Relaxed crystal structures

Be6Si4CO12 (I-43m), relaxed in r2SCAN:
{"group": "I-43m", "cell": {"a": 7.422}, "sites": [["Be", "12d", 0.25, 0.5, 0], ["Si", "8c", 0.1546, 0.1546, 0.1546], ["C", "2a", 0, 0, 0], ["O", "24g", 0.1258, 0.1258, 0.3712]]}

Be6Si5O12 (I-43m), relaxed in r2SCAN:
{"group": "I-43m", "cell": {"a": 7.682}, "sites": [["Be", "12d", 0.25, 0.5, 0], ["Si", "8c", 0.1758, 0.1758, 0.1758], ["Si", "2a", 0, 0, 0], ["O", "24g", 0.1381, 0.1381, 0.3837]]}

Be6Si5O12 (I-43m), relaxed in PBEsol:
{"group": "I-43m", "cell": {"a": 7.695}, "sites": [["Be", "12d", 0.25, 0.5, 0], ["Si", "8c", 0.1757, 0.1757, 0.1757], ["Si", "2a", 0, 0, 0], ["O", "24g", 0.138, 0.138, 0.3842]]}

Be3Si3O6N2 (R3), relaxed in r2SCAN:
{"group": "R3", "cell": {"a": 12.649, "c": 8.451}, "sites": [["Si", "9b", 0.1897, 0.9852, 0.753], ["Si", "9b", 0.19, 0.98, 0.418], ["Be", "9b", 0.188, 0.9856, 0.0836], ["O", "9b", 0.2154, 0.1259, 0.757], ["O", "9b", 0.3314, 0.0011, 0.753], ["O", "9b", 0.1217, 0.916, 0.9174], ["N", "9b", 0.1178, 0.9153, 0.5869], ["Si", "9b", 0.8038, 0.016, 0.246], ["Be", "9b", 0.8003, 0.0143, 0.5945], ["Be", "9b", 0.8042, 0.0175, 0.9185], ["N", "9b", 0.7961, 0.8808, 0.2492], ["O", "9b", 0.6685, 1.0022, 0.2523], ["O", "9b", 0.8734, 0.0896, 0.0836], ["O", "9b", 0.8733, 0.0954, 0.4121]]}

Be11Si7O22N2 (P1), relaxed in r2SCAN:
{"group": "P1", "cell": {"a": 7.779, "b": 7.677, "c": 7.78, "alpha": 107.53, "beta": 108.85, "gamma": 107.39}, "sites": [["Si", "1a", 0.9455, 0.5383, 0.7659], ["Si", "1a", 0.767, 0.9344, 0.5425], ["Si", "1a", 0.5363, 0.7591, 0.9459], ["Si", "1a", 0.0573, 0.4533, 0.2338], ["Si", "1a", 0.2317, 0.0497, 0.4604], ["Si", "1a", 0.4586, 0.2236, 0.0427], ["Si", "1a", 0.6024, 0.2025, 0.4348], ["Be", "1a", 0.4302, 0.6037, 0.2044], ["Be", "1a", 0.2039, 0.4256, 0.6142], ["Be", "1a", 0.3886, 0.7867, 0.5674], ["Be", "1a", 0.5667, 0.387, 0.7929], ["Be", "1a", 0.8077, 0.5718, 0.3896], ["Be", "1a", 0.2735, 0.8664, 0.0973], ["Be", "1a", 0.1014, 0.2746, 0.873], ["Be", "1a", 0.8768, 0.0933, 0.2723], ["Be", "1a", 0.7229, 0.1219, 0.8977], ["Be", "1a", 0.8988, 0.7164, 0.1239], ["Be", "1a", 0.1318, 0.8916, 0.7166], ["O", "1a", 0.9678, 0.6589, 0.625], ["O", "1a", 0.6306, 0.9507, 0.662], ["O", "1a", 0.6611, 0.6238, 0.9654], ["O", "1a", 0.0384, 0.3302, 0.3712], ["N", "1a", 0.3637, 0.0375, 0.3295], ["O", "1a", 0.3389, 0.3644, 0.0415], ["O", "1a", 0.0849, 0.4148, 0.753], ["O", "1a", 0.7479, 0.0761, 0.416], ["O", "1a", 0.4159, 0.7426, 0.0821], ["O", "1a", 0.9199, 0.5768, 0.2473], ["O", "1a", 0.2503, 0.9088, 0.5815], ["O", "1a", 0.5854, 0.2447, 0.9156], ["O", "1a", 0.0361, 0.7058, -0.0002], ["O", "1a", 0.0028, 0.0318, 0.7051], ["O", "1a", 0.7035, -0.0039, 0.0372], ["O", "1a", 0.9653, 0.2857, 0.9993], ["O", "1a", 0.9907, 0.9534, 0.2979], ["O", "1a", 0.2978, 0.9887, 0.9538], ["N", "1a", 0.7034, 0.378, 0.6695], ["O", "1a", 0.6732, 0.6998, 0.3761], ["O", "1a", 0.3762, 0.6654, 0.7077], ["O", "1a", 0.2944, 0.6131, 0.3285], ["O", "1a", 0.3196, 0.2841, 0.6312], ["O", "1a", 0.631, 0.318, 0.2838]]}

Be6GeSi4O12 (I-43m), relaxed in r2SCAN:
{"group": "I-43m", "cell": {"a": 7.693}, "sites": [["Be", "12d", 0.25, 0.5, 0], ["Si", "8c", 0.1768, 0.1768, 0.1768], ["Ge", "2a", 0, 0, 0], ["O", "24g", 0.1386, 0.1386, 0.3842]]}

Be12Si8BAsO24 (P-43m), relaxed in r2SCAN:
{"group": "P-43m", "cell": {"a": 7.591}, "sites": [["Be", "12h", 0.245, 0.5, 0], ["Si", "4e", 0.1584, 0.1584, 0.1584], ["Si", "4e", 0.6788, 0.6788, 0.6788], ["B", "1a", 0, 0, 0], ["As", "1b", 0.5, 0.5, 0.5], ["O", "12i", 0.1324, 0.1324, 0.3766], ["O", "12i", 0.6339, 0.6339, 0.8816]]}

SiO2 (Ia-3d), relaxed in PBEsol:
{"group": "Ia-3d", "cell": {"a": 10.167}, "sites": [["Si", "24d", 0.375, 0, 0.25], ["O", "48g", 0.125, 0.2818, 0.9682]]}
